Relaxed structures from a DFT study of interstitial As in GaAl7N8 (Cm)

They can include metastable forms and reference structures, such as a clean host or a free molecule. Learned potentials proposed many of the starting structures, and made any amorphous part.

A periodic cell (Al28AsGa4N32, charge -1), relaxed in DD-RSH-CAM:
65
Lattice="-5.0094 -6.2314 -5.3961 5.0094 -6.2314 5.3961 -5.0098 -6.2314 5.3975" pbc="T T T"
Al -5.018 -7.812 -2.718
Al -2.624 -6.237 -2.263
N -4.364 -9.329 -1.842
Al -2.484 -9.307 -1.8
N -4.444 -6.237 -1.84
Al -2.484 -3.167 -1.801
As -1.612 -6.242 -0.3
N -6.975 -9.353 -0.063
Ga -5.061 -9.457 -0.049
N -1.935 -9.401 0.026
Al -0.011 -9.293 0.026
Al -0.01 -3.182 0.026
N -1.935 -3.077 0.025
Al -4.738 -6.237 0.136
Al -7.547 -10.894 0.751
N -4.397 -10.996 0.895
Al -2.512 -10.956 0.887
N 0.589 -10.879 0.886
N 0.589 -1.596 0.886
N -4.597 -7.981 0.984
N 0.807 -7.902 0.991
N -2.935 -6.237 0.98
N 0.807 -4.572 0.991
Al -2.68 -8.01 1.066
Al -2.68 -4.465 1.067
N -6.913 -14.072 2.5
N -6.913 -10.865 2.5
Al -5.008 -13.996 2.676
N -1.886 -14.021 2.671
Al -5.008 -10.943 2.676
N -1.886 -10.917 2.671
Al -0.008 -10.894 2.678
N -1.849 -7.921 2.75
Al 0.04 -7.826 2.688
Al 0.04 -4.648 2.689
Al -5.052 -7.843 2.76
N -1.849 -4.553 2.75
Al -2.497 -6.237 3.373
N -4.26 -12.469 3.506
N -4.399 -6.237 3.514
N -4.439 -15.532 3.622
Al -2.529 -15.521 3.598
Al -2.375 -12.469 3.58
N -4.439 -9.406 3.622
Al -2.529 -9.416 3.598
N 0.646 -9.377 3.554
N 0.578 -6.237 3.572
Al 2.48 -6.237 3.602
N -1.965 -9.352 5.333
Ga -0.052 -9.249 5.347
N -1.947 -6.237 5.28
N -1.859 -12.469 5.425
Ga -5.015 -6.238 5.357
Al -0.042 -6.238 5.357
N 3.062 -6.238 5.379
Ga -4.417 -12.468 5.471
Al -2.538 -7.812 6.147
Al -2.327 -14.072 6.349
Al -2.326 -10.865 6.349
Al 2.498 -7.752 6.283
N 0.613 -7.711 6.291
N 0.411 -10.725 6.381
N -1.901 -14.034 8.178
N -1.901 -10.903 8.178
Al -0.043 -10.864 8.156

A periodic cell (Al28AsGa4N32, charge -2, net moment 1 μB), relaxed in DD-RSH-CAM:
65
Lattice="-5.0094 -6.2314 -5.3961 5.0094 -6.2314 5.3961 -5.0098 -6.2314 5.3975" pbc="T T T"
Al -5.018 -7.805 -2.71
Al -2.676 -6.237 -2.43
N -4.364 -9.333 -1.836
Al -2.476 -9.313 -1.796
N -4.491 -6.237 -1.797
Al -2.476 -3.162 -1.796
As -1.673 -6.238 -0.382
Ga -5.078 -9.468 -0.036
N -6.992 -9.389 -0.039
N -1.938 -9.4 0.026
Al -0.016 -9.284 0.019
Al -0.016 -3.191 0.019
N -1.938 -3.074 0.026
Al -4.753 -6.237 0.141
Al -7.566 -10.982 0.805
N -4.378 -10.999 0.894
Al -2.498 -10.952 0.897
N 0.549 -10.848 0.88
N 0.549 -1.627 0.88
N -4.598 -7.989 0.989
N 0.789 -7.889 0.984
N -2.941 -6.237 0.963
N 0.789 -4.587 0.984
Al -2.678 -8.005 1.05
Al -2.678 -4.47 1.05
N -6.851 -14.143 2.528
N -6.851 -10.794 2.528
Al -4.987 -14.011 2.68
N -1.889 -14.028 2.687
Al -4.987 -10.928 2.68
N -1.889 -10.909 2.687
Al -0.009 -10.901 2.686
N -1.842 -7.922 2.729
Al 0.043 -7.827 2.688
N -1.842 -4.553 2.729
Al 0.043 -4.648 2.688
Al -5.05 -7.844 2.763
Al -2.48 -6.237 3.36
N -4.247 -12.469 3.504
N -4.391 -6.238 3.518
N -4.416 -15.544 3.628
Al -2.518 -15.541 3.614
Al -2.365 -12.469 3.601
N -4.416 -9.394 3.628
Al -2.518 -9.396 3.614
N 0.645 -9.373 3.561
N 0.602 -6.237 3.559
Al 2.492 -6.237 3.604
N -1.889 -6.237 5.198
Al -0.017 -6.238 5.342
N -1.863 -12.469 5.444
N -1.982 -9.318 5.357
Ga -0.069 -9.239 5.36
Ga -5.003 -6.238 5.377
N 3.069 -6.237 5.386
Ga -4.492 -12.469 5.458
Al -2.557 -7.724 6.201
Al -2.341 -14.083 6.35
Al -2.341 -10.855 6.35
Al 2.511 -7.754 6.293
N 0.632 -7.707 6.29
N 0.411 -10.718 6.385
N -1.9 -14.025 8.179
N -1.9 -10.912 8.179
Al -0.04 -10.862 8.159

A periodic cell (Al28AsGa4N32, charge -3), relaxed in DD-RSH-CAM:
65
Lattice="-5.0094 -6.2314 -5.3961 5.0094 -6.2314 5.3961 -5.0098 -6.2314 5.3975" pbc="T T T"
Al -5.02 -7.855 -2.75
N -4.474 -6.255 -1.909
Al -2.636 -6.262 -1.93
Al -2.533 -9.379 -1.823
Al -2.504 -3.128 -1.792
N -4.407 -9.299 -1.706
N -2.268 -6.277 -0.116
N -6.94 -12.488 0.042
N -1.978 -12.454 0.019
N -6.943 -9.362 -0.013
N -1.914 -9.356 -0.004
Al -0.016 -9.425 0.008
Al -4.875 -6.242 -0.041
Al -0.03 -3.223 -0.033
N -1.985 -3.058 0.023
Ga -5.021 -9.322 0.062
Al -5.039 -12.464 0.167
N 0.578 -10.953 0.887
Al -7.567 -10.9 0.871
Al -2.53 -10.901 0.91
Al -2.498 -7.802 0.904
Al -2.497 -4.668 0.889
N 0.565 -1.566 0.866
N -4.412 -10.888 0.968
N -4.392 -7.755 0.966
N 0.76 -8.309 1.169
As 0.684 -6.314 1.154
N 0.894 -4.075 1.303
N -6.972 -10.906 2.638
N -6.94 -14.057 2.671
Al -5.025 -14.06 2.696
N -1.896 -14.053 2.688
N -1.894 -10.892 2.684
Al -0.009 -10.898 2.665
Al -5.012 -10.829 2.734
N -1.877 -7.795 2.71
Al -4.969 -7.749 2.727
N -1.896 -4.669 2.714
Al 0.012 -7.819 2.83
Al 0.025 -4.669 2.814
N -4.326 -12.504 3.301
N -4.407 -15.588 3.618
Al -2.503 -15.575 3.6
Al -2.463 -12.479 3.59
N 0.621 -9.416 3.639
N -4.337 -9.255 3.56
Al -2.484 -9.347 3.594
N -4.338 -6.217 3.576
Al -2.45 -6.239 3.614
Al 2.461 -6.246 3.601
N 0.589 -6.24 3.868
Ga -5.448 -11.871 4.811
N -1.732 -12.48 5.329
N -1.895 -9.368 5.368
Ga 0.017 -9.379 5.431
Ga 4.971 -6.263 5.378
Al -2.439 -14.02 6.341
Al -2.574 -7.873 6.276
N 0.585 -7.807 6.35
Al 2.466 -7.772 6.315
Al -2.433 -10.938 6.356
N 0.625 -10.943 6.362
Al 0.041 -10.924 8.129
N -1.84 -14.033 8.158
N -1.815 -10.936 8.177

A periodic cell (Al28AsGa4N32, charge +5), relaxed in DD-RSH-CAM:
65
Lattice="-5.0094 -6.2314 -5.3961 5.0094 -6.2314 5.3961 -5.0098 -6.2314 5.3975" pbc="T T T"
Al -4.985 -7.908 -2.685
Al -7.445 -9.405 -1.831
N -4.317 -9.384 -1.771
As -1.652 -6.276 -1.77
Al -2.445 -9.417 -1.729
N -4.843 -6.328 -1.723
Al -2.434 -3.092 -1.744
N -6.969 -9.394 0.003
Ga -5.02 -9.368 0.025
N -1.884 -6.284 -0.006
N -1.895 -3.173 0.012
Ga 0.011 -0.047 0.029
Al -5.007 -6.288 0.125
Al -0.003 -3.142 0.069
N -1.773 -9.422 0.158
Al -2.61 -11.057 0.751
Al -7.465 -10.957 0.83
N -4.443 -10.986 0.901
Al -2.53 -7.823 0.907
Al -2.485 -4.684 0.929
N 0.544 -10.841 1.02
N 0.64 -7.907 0.968
N -4.374 -7.816 0.983
N 0.661 -4.642 0.981
N 0.643 -1.61 0.966
Al -0.903 -9.697 2.002
Al -4.835 -14.14 2.621
N -1.907 -14.084 2.684
Al -4.298 -10.899 2.719
N -2.252 -10.853 2.684
N -1.766 -7.959 2.676
Al -5.011 -7.817 2.749
N -1.84 -4.751 2.696
N -6.832 -14.057 2.765
N -7.269 -11.075 2.779
Al 0.179 -7.684 2.779
Al 0.053 -4.684 2.751
Al 0.885 -11.179 2.853
N -4.325 -15.64 3.538
N 0.549 -9.428 3.471
N -4.849 -12.466 3.571
Al -1.754 -12.461 3.603
N -4.335 -6.282 3.593
Al -2.451 -6.274 3.601
Al 2.566 -6.254 3.598
N -4.445 -9.342 3.68
N 0.666 -6.206 3.655
Al -2.607 -9.268 3.81
Al -4.817 -15.588 5.262
Ga 0.002 -9.418 5.398
N -1.903 -6.29 5.411
Al -0.006 -6.285 5.411
N 3.095 -6.311 5.385
N -1.937 -12.483 5.47
N -1.925 -9.361 5.493
Ga -4.811 -12.481 5.55
Al -2.456 -14.067 6.314
N 0.654 -10.982 6.317
Al -2.504 -7.806 6.339
N 0.649 -7.811 6.261
Al 2.535 -7.845 6.297
Al -2.462 -10.923 6.378
N -1.899 -14.067 8.109
Al 0.059 -10.976 8.098
N -1.831 -10.92 8.157

A periodic cell (Al28AsGa4N32, charge +3), relaxed in HSE06:
65
Lattice="-5.0094 -6.2314 -5.3961 5.0094 -6.2314 5.3961 -5.0098 -6.2314 5.3975" pbc="T T T"
Al -4.031 -7.755 -2.633
N -4.252 -9.38 -1.788
N -4.288 -6.182 -1.766
Al -2.374 -9.49 -1.698
Al -2.391 -6.071 -1.705
Al -5.081 -12.296 -0.097
N -6.945 -12.4 -0.012
Ga -0.077 -12.446 -0.007
N -6.95 -9.357 -0.02
Ga -4.996 -9.322 -0.005
Al -4.984 -6.305 -0.02
Al 0.014 -9.36 0.072
N -1.864 -9.348 0.071
N -1.896 -6.186 0.058
N -2.224 -2.991 0.133
Al -7.519 -10.884 0.926
N -4.395 -10.921 0.924
Al -2.509 -10.895 0.909
N 0.619 -10.914 0.923
N -4.362 -7.77 0.931
Al -2.475 -7.778 0.912
N 0.646 -7.825 0.925
N 0.774 -4.703 0.921
N 0.463 -1.604 0.932
Al -2.618 -4.737 0.969
As -1 -2.652 1.527
N -2.211 -14.094 2.529
N -1.848 -10.973 2.678
Al -4.971 -10.891 2.703
Al 0.042 -10.94 2.685
N -6.86 -10.837 2.722
Al -4.994 -7.808 2.703
N -1.857 -7.776 2.693
Al 0.025 -7.768 2.687
N -1.981 -4.72 2.745
Al 0.007 -4.64 2.666
N -7.049 -14.007 2.759
Al -5.043 -14.031 2.827
Al -2.394 -9.371 3.423
N -4.298 -9.354 3.536
N -4.511 -15.61 3.637
N -4.398 -12.47 3.566
Al -2.482 -12.49 3.571
N 0.613 -9.352 3.551
Al 2.527 -9.301 3.602
N -4.414 -6.28 3.601
Al -2.536 -6.277 3.613
N 0.588 -6.21 3.572
Al 2.483 -6.247 3.573
Al -2.634 -15.655 3.655
N -1.854 -12.546 5.339
Ga -0.007 -9.467 5.33
Al -4.048 -9.385 5.333
Ga -4.958 -12.458 5.431
N -2.079 -9.381 5.364
N 2.958 -6.229 5.388
Al 2.031 -7.608 6.203
Al -2.481 -14.054 6.298
Al -2.364 -11.062 6.344
N 0.522 -10.984 6.325
Al -1.849 -7.749 6.275
N 0.176 -7.742 6.303
N -1.885 -14.021 8.1
N -1.845 -10.961 8.115
Al 0.013 -10.967 8.135

A periodic cell (Al28AsGa4N32, charge +2, net moment 1 μB), relaxed in HSE06:
65
Lattice="-5.0094 -6.2314 -5.3961 5.0094 -6.2314 5.3961 -5.0098 -6.2314 5.3975" pbc="T T T"
Al -4.802 -7.76 -2.48
N -4.331 -9.38 -1.785
Al -2.461 -9.354 -1.766
Al -2.479 -6.17 -1.77
Al -2.434 -3.108 -1.811
N -4.357 -6.147 -1.747
Ga -9.856 -12.346 -0.07
Al -5.279 -12.244 -0.067
N -1.876 -12.452 0.025
N -7.116 -12.381 -0.031
N -6.951 -9.322 0.01
Ga -5.006 -9.31 0.027
N -1.886 -9.341 0.02
Al -4.975 -6.196 0.032
N -1.927 -6.218 0.014
N -1.633 -3.22 -0.039
N -4.402 -10.93 0.9
Al -2.497 -10.882 0.919
Al -7.554 -10.823 0.932
N 0.597 -10.816 0.933
Al -2.482 -7.775 0.898
N 0.638 -7.801 0.931
N -4.372 -7.728 0.912
Al -2.447 -4.646 0.894
N 0.665 -4.696 0.954
N 0.514 -1.579 0.954
N -6.991 -13.992 2.739
N -6.887 -10.89 2.686
Al -4.991 -10.908 2.68
N -1.892 -10.902 2.699
Al -0.006 -10.899 2.696
Al -5.005 -7.772 2.67
N -1.883 -7.763 2.695
Al 0.006 -7.768 2.691
N -1.893 -4.625 2.694
Al 0.002 -4.629 2.69
Al -5.086 -13.978 2.761
N -1.706 -14.01 2.837
N -4.375 -9.334 3.508
Al -2.509 -9.328 3.518
N -4.396 -6.2 3.499
Al -2.517 -6.197 3.523
Al 2.528 -6.193 3.543
N -4.405 -15.521 3.586
Al -2.488 -15.543 3.606
N -4.363 -12.456 3.555
Al -2.454 -12.455 3.608
N 0.601 -9.35 3.57
N 0.56 -6.183 3.618
Al -4.756 -9.47 5.308
Ga -0.227 -9.478 5.324
Al -5.001 -15.529 5.403
Ga -4.997 -12.469 5.403
N -1.865 -12.436 5.41
N -2.12 -9.348 5.378
As 1.638 -7.719 5.41
Al -2.483 -13.992 6.293
Al -2.496 -10.941 6.331
N 0.639 -10.858 6.304
Al -2.488 -7.745 6.317
N 0.078 -7.644 6.274
Al 3.617 -7.894 6.453
N -1.888 -13.996 8.087
N -1.863 -10.878 8.099
Al 0.027 -10.845 8.081

A periodic cell (Al28AsGa4N32, charge +3), relaxed in DD-RSH-CAM:
65
Lattice="-5.0094 -6.2314 -5.3961 5.0094 -6.2314 5.3961 -5.0098 -6.2314 5.3975" pbc="T T T"
Al -4.025 -7.756 -2.633
N -4.251 -9.376 -1.789
N -4.285 -6.186 -1.766
Al -2.376 -9.488 -1.7
Al -2.391 -6.068 -1.701
Al -5.078 -12.295 -0.098
Ga -0.076 -12.453 -0.006
N -6.94 -12.398 -0.014
N -6.956 -9.356 -0.018
Ga -4.997 -9.323 -0.005
Al -4.984 -6.305 -0.019
N -1.866 -9.351 0.069
Al 0.012 -9.362 0.075
N -1.898 -6.189 0.059
N -2.231 -2.988 0.141
Al -7.519 -10.884 0.927
N -4.395 -10.922 0.924
Al -2.511 -10.897 0.911
N 0.619 -10.915 0.924
N -4.363 -7.769 0.932
Al -2.476 -7.78 0.913
N 0.644 -7.828 0.927
N 0.778 -4.7 0.922
N 0.47 -1.614 0.935
Al -2.622 -4.74 0.966
As -1.008 -2.639 1.521
N -2.216 -14.099 2.524
N -1.847 -10.972 2.678
Al -4.97 -10.889 2.702
Al 0.044 -10.943 2.686
N -6.859 -10.837 2.725
Al -4.995 -7.808 2.704
N -1.857 -7.778 2.693
Al 0.024 -7.769 2.688
N -1.986 -4.717 2.743
Al 0.006 -4.632 2.664
N -7.045 -14.003 2.759
Al -5.039 -14.03 2.822
Al -2.393 -9.371 3.425
N -4.294 -9.354 3.537
N 0.613 -9.354 3.548
N -4.515 -15.611 3.638
N -4.396 -12.47 3.563
Al -2.48 -12.492 3.568
Al 2.527 -9.302 3.604
N -4.411 -6.281 3.6
Al -2.534 -6.276 3.611
N 0.585 -6.206 3.568
Al 2.482 -6.248 3.571
Al -2.639 -15.654 3.657
N -1.855 -12.546 5.338
Ga 0 -9.466 5.331
Al -4.04 -9.387 5.332
Ga -4.956 -12.457 5.431
N -2.074 -9.381 5.366
N 2.955 -6.226 5.385
Al 2.03 -7.604 6.202
Al -2.484 -14.053 6.3
Al -2.365 -11.063 6.345
N 0.52 -10.987 6.328
Al -1.843 -7.747 6.275
N 0.177 -7.738 6.301
N -1.887 -14.023 8.101
N -1.847 -10.961 8.116
Al 0.009 -10.97 8.135

A periodic cell (Al28AsGa4N32, charge +3), relaxed in DD-RSH-CAM:
65
Lattice="-5.0094 -6.2314 -5.3961 5.0094 -6.2314 5.3961 -5.0098 -6.2314 5.3975" pbc="T T T"
Al -4.985 -7.768 -2.709
Al -7.403 -9.37 -1.972
N -4.396 -9.352 -1.847
Al -2.483 -9.301 -1.795
N -4.423 -6.206 -1.826
Al -2.527 -6.246 -1.824
Al -2.373 -3.258 -1.699
Ga -5.012 -9.467 -0.065
Ga -9.965 -12.458 0.035
N -7.087 -9.378 -0.031
N -2.056 -6.227 -0.009
Ga -0.077 -6.219 -0.005
N -1.898 -12.418 0.056
N -2.233 -9.222 0.138
N -1.864 -3.118 0.07
Al 0.013 -3.13 0.074
Al -2.979 -7.606 0.808
Al -7.373 -11.061 0.949
N -4.487 -10.987 0.93
N 0.78 -10.932 0.919
N 0.454 -7.847 0.938
N -4.831 -7.74 0.907
Al -2.51 -4.663 0.909
N 0.619 -4.682 0.924
N 0.646 -1.596 0.927
Al -2.619 -10.973 0.971
As -1.014 -8.873 1.521
N -2.216 -7.866 2.527
N -6.894 -14.021 2.704
Al -4.992 -14.039 2.704
N -1.857 -14.009 2.693
N -6.853 -10.962 2.719
Al -4.996 -10.969 2.739
N -1.983 -10.952 2.746
Al 0.008 -10.864 2.661
N -1.848 -4.74 2.678
Al 0.043 -4.709 2.685
Al -5.042 -7.8 2.825
Al 0.982 -7.755 2.764
N -4.295 -15.587 3.537
N -4.413 -12.512 3.601
Al -2.535 -12.508 3.612
N -4.511 -9.378 3.638
N 0.763 -9.378 3.606
Al -2.481 -6.258 3.57
N -4.396 -6.24 3.563
N 0.723 -6.183 3.629
Al -2.636 -9.426 3.656
Al 2.617 -6.072 3.691
Al -4.043 -15.617 5.333
Al -0.071 -12.297 5.298
N -1.853 -6.314 5.34
N -1.932 -12.4 5.383
N -1.944 -9.358 5.377
Ga 0.016 -9.322 5.39
Al 0.026 -6.306 5.377
Al -1.843 -13.977 6.274
Al -2.511 -10.885 6.322
N 0.614 -10.923 6.32
Al -2.482 -7.823 6.298
N 0.647 -7.768 6.329
Al 2.535 -7.778 6.309
Al 0.039 -10.891 8.098
N -1.85 -10.838 8.12
N -2.039 -14.006 8.151
